Relaxed point defects in BiInS (C2/m)

Each is one defect in a periodic cell, named by the atoms that it adds and removes. Nearby atoms may have rearranged, and its site needn't be the most stable one. Unless it was free, the lattice is the bulk crystal's, which may come from another functional.

S in place of one In atom (Bi16In15S17, charge +1), loosely relaxed in r2SCAN+rVV10:
48
Lattice="3.433 -8.1685 -7.0076 3.433 8.1685 -7.0076 9.0481 0 7.1232" pbc="T T T"
Bi 7.327 -0.375 -10.901
S 5.312 -5.713 -8.234
S 5.353 -1.843 -7.924
S 11.571 0.041 -7.92
S 5.211 2.101 -7.846
In 7.795 1.97 -7.727
In 14.16 0.035 -7.62
S 5.124 6.078 -7.558
In 7.901 -2.005 -7.412
In 5.132 -3.974 -6.488
In 11.526 -1.982 -6.335
In 5.231 0.077 -6.267
In 11.531 2.059 -6.329
S 7.924 3.957 -6.083
S 7.821 0.115 -5.972
In 5.328 3.877 -6.01
S 7.7 -4.039 -5.875
Bi 3.637 -4.175 -4.022
Bi 10.037 -6.12 -3.886
Bi 10.042 -1.955 -3.884
Bi 10.101 2.051 -3.851
Bi 10.044 6.235 -3.89
Bi 3.741 -0.025 -3.821
Bi 3.833 3.926 -3.589
Bi 5.744 -6.215 -3.242
Bi 12.103 -4.029 -3.105
Bi 5.77 -2.191 -3.106
Bi 12.117 4.17 -3.079
Bi 12.196 0.022 -3.033
Bi 5.915 1.824 -2.794
Bi 6.021 5.962 -2.823
S 8.092 -4.076 -0.89
S 8.155 0.016 -0.909
S 8.122 4.112 -0.864
In 10.67 -4.063 -0.62
In 4.411 -2.215 -0.601
In 10.73 0.031 -0.575
In 10.706 4.113 -0.594
In 4.233 2.1 -0.468
S 1.79 -0.392 0.649
In 8.07 -2.021 0.653
In 8.08 2.052 0.667
S 10.684 -6.105 0.952
S 10.645 -2.03 0.965
S 10.665 2.082 0.976
S 10.678 6.162 0.956
S 3.826 -0.137 1.051
Bi 8.747 0.055 3.943

S in place of one In atom (Bi16In15S17, charge +3), relaxed in r2SCAN+rVV10:
48
Lattice="3.433 -8.1685 -7.0076 3.433 8.1685 -7.0076 9.0481 0 7.1232" pbc="T T T"
Bi 7.427 -0.293 -10.956
S 5.281 -5.708 -8.098
S 5.333 -1.888 -8.015
S 5.288 2.078 -7.964
S 11.467 0.031 -7.946
In 7.859 1.973 -7.679
In 14.096 0.047 -7.617
S 5.241 6.077 -7.561
In 7.884 -2.027 -7.492
In 5.196 -3.899 -6.423
In 11.483 -2.018 -6.362
In 5.237 0.051 -6.418
In 11.463 2.064 -6.348
In 5.301 3.827 -6.098
S 7.809 0.047 -6.004
S 7.904 3.924 -5.995
S 7.781 -4.017 -5.903
Bi 3.619 -0.094 -4.005
Bi 10.027 -6.107 -3.882
Bi 3.832 -3.743 -3.877
Bi 10.053 -1.953 -3.872
Bi 9.988 6.229 -3.878
Bi 10.059 2.045 -3.842
Bi 3.695 3.619 -3.723
Bi 5.872 -6.097 -3.159
Bi 12.114 -4.028 -3.089
Bi 12.219 0.05 -3.096
Bi 12.105 4.171 -3.142
Bi 5.934 5.795 -2.911
Bi 6.084 -1.829 -2.837
Bi 5.976 1.67 -2.731
S 8.01 -4.023 -0.909
S 8.174 0.046 -0.878
S 8.09 4.076 -0.907
In 10.635 -4.074 -0.637
In 10.749 0.027 -0.634
In 10.698 4.133 -0.64
In 4.554 -2.185 -0.401
In 4.226 2.111 -0.437
S 1.858 -0.36 0.603
In 8.078 -1.984 0.695
In 8.104 2.079 0.704
S 10.61 -6.083 0.95
S 10.636 -2.022 0.934
S 10.692 2.082 0.929
S 10.637 6.16 0.935
S 3.871 -0.086 1.129
Bi 8.703 0.051 3.952

S in place of one In atom (Bi16In15S17, charge -1), relaxed in r2SCAN+rVV10:
48
Lattice="3.433 -8.1685 -7.0076 3.433 8.1685 -7.0076 9.0481 0 7.1232" pbc="T T T"
Bi 7.162 0.27 -10.903
S 5.419 5.633 -8.212
S 11.722 0.041 -7.985
S 5.326 1.796 -7.853
S 5.213 -2.155 -7.797
In 7.798 -2.119 -7.704
In 14.465 0.076 -7.517
In 7.889 1.948 -7.464
S 5.119 -6.262 -7.45
In 11.573 -1.951 -6.432
In 11.523 2.05 -6.441
In 5.198 3.936 -6.421
In 5.262 -0.14 -6.202
S 7.869 -4.098 -6.066
In 5.276 -4.004 -5.992
S 7.853 -0.168 -6.007
S 7.768 3.959 -5.889
Bi 10.109 -2.033 -3.966
Bi 10.049 2.061 -3.967
Bi 3.683 4.097 -3.965
Bi 10.077 -6.098 -3.92
Bi 10.087 6.145 -3.901
Bi 3.749 -0.052 -3.769
Bi 3.767 -3.971 -3.553
Bi 5.725 6.229 -3.232
Bi 12.183 -4.075 -3.098
Bi 12.148 0.03 -3.119
Bi 12.169 4.069 -3.127
Bi 5.918 -6.1 -2.941
Bi 5.695 2.109 -2.905
Bi 5.892 -1.962 -2.776
S 8.127 -4.033 -0.967
S 8.14 4.153 -0.966
S 8.123 0.068 -0.949
In 10.714 -4.013 -0.652
In 10.698 0.048 -0.66
In 10.724 4.125 -0.663
In 4.341 1.816 -0.354
In 4.305 -2.014 -0.337
In 8.044 -1.988 0.602
S 1.092 0.2 0.565
In 8.066 2.122 0.606
S 10.639 -1.982 0.908
S 10.654 2.081 0.905
S 10.702 6.133 0.943
S 10.628 -5.992 0.96
S 4.532 -0.074 1.236
Bi 8.738 0.033 3.858

S in place of one In atom (Bi16In15S17, charge -3), loosely relaxed in r2SCAN+rVV10:
48
Lattice="3.433 -8.1685 -7.0076 3.433 8.1685 -7.0076 9.0481 0 7.1232" pbc="T T T"
S 8.083 -0.097 -12.89
Bi 7.121 -0.024 -10.551
S 11.404 -0.018 -8.031
S 5.29 -1.984 -7.843
S 5.252 2.017 -7.83
In 7.81 2.156 -7.478
In 7.844 -2.13 -7.449
In 15.098 -0.029 -7.14
In 11.47 -1.958 -6.461
In 11.483 1.918 -6.462
In 5.151 -4.22 -6.438
In 5.161 4.261 -6.435
In 5.23 0.012 -6.279
S 7.749 -4.198 -5.956
S 7.805 0.024 -5.99
S 7.764 4.209 -5.965
Bi 10.009 -2.109 -3.965
Bi 9.996 2.054 -3.978
Bi 3.716 -4.063 -3.916
Bi 3.747 4.103 -3.915
Bi 3.796 0.001 -3.83
Bi 10.132 -6.199 -3.719
Bi 10.102 6.182 -3.749
Bi 5.846 -2.099 -3.065
Bi 12.044 -0.018 -3.12
Bi 5.832 2.099 -3.058
Bi 5.764 -6.094 -2.98
Bi 12.153 -4.038 -3.012
Bi 12.114 4.006 -3.038
Bi 5.81 6.106 -2.942
S 1.96 -2.405 -1.396
S 1.916 2.374 -1.346
S 8.108 -4.06 -0.86
S 8.098 -0.017 -0.86
S 8.08 4.007 -0.847
In 4.316 -1.935 -0.609
In 10.661 -0.023 -0.616
In 4.294 1.952 -0.607
In 10.655 4.046 -0.573
In 10.679 -4.094 -0.544
In 8.021 -2.037 0.73
In 8.03 1.987 0.751
S 4.716 0.007 0.887
S 10.578 -6.129 1.014
S 10.626 -2.026 0.99
S 10.643 1.993 0.973
S 10.559 6.064 0.997
Bi 8.833 -0.03 4.061

S in place of one In atom (Bi16In15S17, charge -2, atomic moments summing to 0.7 μB), relaxed in r2SCAN+rVV10:
48
Lattice="3.433 -8.1685 -7.0076 3.433 8.1685 -7.0076 9.0481 0 7.1232" pbc="T T T"
S 8.013 0.004 -13.067
Bi 7.095 0.023 -10.697
S 5.345 5.773 -8.223
S 5.287 -5.925 -8.06
S 11.542 0.007 -8.026
S 5.299 -2.001 -7.863
S 5.291 1.933 -7.843
In 7.87 -2.101 -7.551
In 7.856 2.066 -7.5
In 14.899 0.01 -7.279
In 11.51 -1.933 -6.454
In 11.505 1.957 -6.465
In 5.191 4.089 -6.404
In 5.22 -4.11 -6.338
In 5.264 -0.041 -6.24
S 7.822 -4.122 -5.992
S 7.851 -0.035 -5.997
S 7.78 4.097 -5.955
Bi 10.058 -2.083 -3.968
Bi 10.024 2.085 -3.988
Bi 3.762 4.077 -3.901
Bi 10.099 -6.136 -3.795
Bi 3.772 -4.042 -3.839
Bi 3.797 -0.014 -3.801
Bi 10.084 6.17 -3.82
Bi 12.067 0.017 -3.118
Bi 12.143 4.052 -3.066
Bi 5.825 6.145 -3.059
Bi 5.827 -6.142 -3.003
Bi 12.173 -4.049 -3.033
Bi 5.823 2.078 -2.965
Bi 5.87 -2.059 -2.933
S 8.118 -4.056 -0.913
S 8.084 0.029 -0.89
S 8.09 4.084 -0.905
In 10.692 -4.058 -0.581
In 10.653 0.018 -0.641
In 10.67 4.089 -0.616
In 4.299 -1.954 -0.494
In 4.311 1.917 -0.499
In 8.016 -2.02 0.667
In 8.029 2.061 0.691
S 10.632 2.04 0.936
S 10.601 -6.071 1.003
S 10.618 -1.997 0.95
S 4.656 -0.015 1.036
S 10.608 6.085 0.989
Bi 8.776 0.003 3.957
